Relaxed point defects in TeSr12Al6Ga8O32 (I-4)

Each is one defect in a periodic cell, named by the atoms that it adds and removes. Nearby atoms may have rearranged, and its site needn't be the most stable one. Unless it was free, the lattice is the bulk crystal's, which may come from another functional.

Na in place of one Sr atom (Al6Ga8NaO32Sr11Te, charge -1), relaxed in r2SCAN:
59
Lattice="6.2311 6.2311 -6.3138 6.2311 6.2311 6.3138 6.2311 -6.2311 -6.3138" pbc="T T T"
O 13.274 2.417 -10.021
O 9.959 0.473 -9.822
Sr 12.465 0.005 -9.573
O 8.878 -1.878 -8.581
Ga 9.465 -0.157 -8.137
Al 7.82 -3.116 -7.885
Sr 13.841 3.089 -7.793
Na 7.844 3.305 -7.847
O 11.166 -0.543 -7.371
O 15.928 4.28 -7.343
O 8.418 0.839 -7.092
O 6.793 -2.467 -6.595
Sr 12.478 6.246 -6.151
O 10.001 5.733 -6.013
O 13.398 4.014 -5.51
O 8.191 3.489 -5.366
O 11.932 1.301 -5.265
Ga 6.039 -2.931 -4.918
Sr 9.373 1.398 -4.898
Ga 6.466 2.96 -4.939
Sr 15.825 4.555 -4.825
Al 9.345 4.658 -4.773
Ga 12.326 2.979 -4.499
O 5.598 -1.192 -4.282
O 6.891 1.22 -4.269
O 10.625 3.627 -4.099
O 5.483 3.851 -3.703
O 8.74 5.727 -3.5
Al 6.237 0.013 -3.161
O 12.961 2.506 -2.815
O 10.05 0.806 -2.64
O 9.85 8.063 -2.228
O 7.429 -0.647 -2.036
O 5.034 0.644 -2.03
Ga 9.209 6.364 -1.809
Al 10.903 9.339 -1.563
Sr 10.8 2.908 -1.517
Sr 4.871 3.141 -1.486
Ga 9.173 -0.202 -1.432
Ga 3.285 0.192 -1.394
O 7.524 6.78 -1.058
O 2.774 1.96 -0.982
O 10.216 5.281 -0.789
Sr 12.442 6.265 -0.16
O 11.792 8.697 -0.191
Te 12.424 0.069 0.018
Al 6.234 6.224 0.003
O 8.733 0.551 0.249
O 5.319 2.23 0.804
O 10.521 2.766 1.006
O 6.782 4.928 1.052
Sr 2.947 1.67 1.528
Sr 9.311 4.825 1.542
Al 9.357 1.569 1.563
Ga 6.395 3.24 1.847
O 8.087 2.603 2.189
Sr 6.247 6.189 3.287
O 5.713 3.726 3.494
O 8.599 5.467 3.721

Na in place of one Sr atom (Al6Ga8NaO32Sr11Te, charge +1), loosely relaxed in r2SCAN:
59
Lattice="6.2311 6.2311 -6.3138 6.2311 6.2311 6.3138 6.2311 -6.2311 -6.3138" pbc="T T T"
O 13.307 2.392 -10.105
O 9.967 0.458 -9.833
Sr 12.477 0.034 -9.618
O 8.871 -1.881 -8.606
Ga 9.503 -0.199 -8.141
Al 7.811 -3.101 -7.892
Sr 7.889 3.092 -7.908
Sr 13.833 3.086 -7.838
O 11.196 -0.595 -7.403
O 15.967 4.31 -7.34
O 8.434 0.822 -7.11
O 6.759 -2.444 -6.638
Sr 12.489 6.223 -6.142
O 10.049 5.756 -5.91
O 13.347 3.984 -5.553
O 8.179 3.511 -5.372
O 11.857 1.285 -5.311
Ga 6.039 -2.907 -4.942
Ga 6.439 2.938 -4.94
Sr 9.315 1.377 -4.839
Sr 15.667 4.505 -4.786
Al 9.358 4.653 -4.71
Ga 12.302 2.946 -4.524
O 5.506 -1.24 -4.296
O 6.799 1.213 -4.257
O 10.604 3.575 -4.085
O 5.43 3.921 -3.824
O 8.715 5.738 -3.49
Al 6.139 -0.038 -3.188
Sr 12.295 -0.026 -3.197
O 12.998 2.465 -2.852
O 10.031 0.792 -2.601
O 9.847 8.064 -2.192
O 4.882 0.558 -2.088
O 7.361 -0.634 -2.049
Ga 9.177 6.357 -1.787
O 1.734 -0.614 -1.627
Sr 10.79 2.98 -1.566
Sr 4.891 3.144 -1.568
Al 10.898 9.35 -1.602
Ga 9.097 -0.213 -1.44
Ga 3.297 0.298 -1.202
O 7.479 6.823 -1.134
O 2.794 2.046 -0.89
O 10.196 5.258 -0.82
O 11.963 8.747 -0.325
Te 0.336 0.086 -0.196
Sr 12.349 6.218 -0.154
Al 6.252 6.23 -0.036
O 8.738 0.492 0.277
O 5.433 2.257 0.714
O 10.677 2.503 0.878
O 6.868 4.989 1.049
Na 9.366 4.642 1.219
Al 9.377 1.56 1.549
Sr 3.088 1.753 1.64
Ga 6.491 3.293 1.741
O 8.177 2.659 2.219
O 5.745 3.689 3.432

Na in place of one Sr atom (Al6Ga8NaO32Sr11Te, atomic moments summing to 0.6 μB), loosely relaxed in r2SCAN:
59
Lattice="6.2311 6.2311 -6.3138 6.2311 6.2311 6.3138 6.2311 -6.2311 -6.3138" pbc="T T T"
Te 12.474 0.015 -12.404
O 13.331 2.494 -10.056
O 9.972 0.521 -9.809
O 8.851 -1.826 -8.55
Ga 9.543 -0.135 -8.136
Al 7.818 -3.089 -7.89
Sr 7.943 3.216 -7.884
Sr 13.845 3.062 -7.809
O 11.158 -0.569 -7.312
O 15.966 4.287 -7.31
O 8.479 0.91 -7.111
O 6.755 -2.48 -6.612
Sr 12.471 6.238 -6.154
O 9.97 5.694 -6.046
O 13.383 4.022 -5.509
O 8.15 3.529 -5.378
O 11.919 1.291 -5.236
Ga 6.043 -2.891 -4.899
Ga 6.44 2.907 -4.901
Sr 9.391 1.382 -4.825
Sr 15.795 4.585 -4.756
Al 9.343 4.665 -4.749
Ga 12.325 2.976 -4.506
O 5.556 -1.166 -4.291
O 6.93 1.185 -4.29
O 10.604 3.598 -4.111
O 5.383 3.752 -3.743
O 8.741 5.727 -3.499
Al 6.244 0.008 -3.165
Na 6.24 6.235 -3.155
O 12.946 2.514 -2.804
O 10.117 0.809 -2.552
O 9.861 8.067 -2.23
O 7.44 -0.644 -2.044
O 5.049 0.658 -2.04
Ga 9.166 6.376 -1.822
Sr 10.768 3.027 -1.569
Al 10.896 9.333 -1.577
Sr 4.864 3.183 -1.498
Ga 9.16 -0.215 -1.415
Ga 3.327 0.232 -1.41
O 2.751 1.961 -0.991
O 7.546 6.812 -1.009
O 10.224 5.329 -0.795
O 11.961 8.726 -0.3
Sr 12.47 6.239 -0.18
Al 6.24 6.239 -0.005
O 8.749 0.552 0.266
O 5.331 2.228 0.806
O 10.566 2.717 0.937
O 6.8 4.958 1.078
Sr 9.323 4.863 1.493
Al 9.374 1.581 1.566
Sr 2.922 1.658 1.559
Ga 6.391 3.273 1.808
O 8.115 2.651 2.202
Sr 6.243 6.238 3.286
O 5.769 3.73 3.511
O 8.599 5.437 3.769
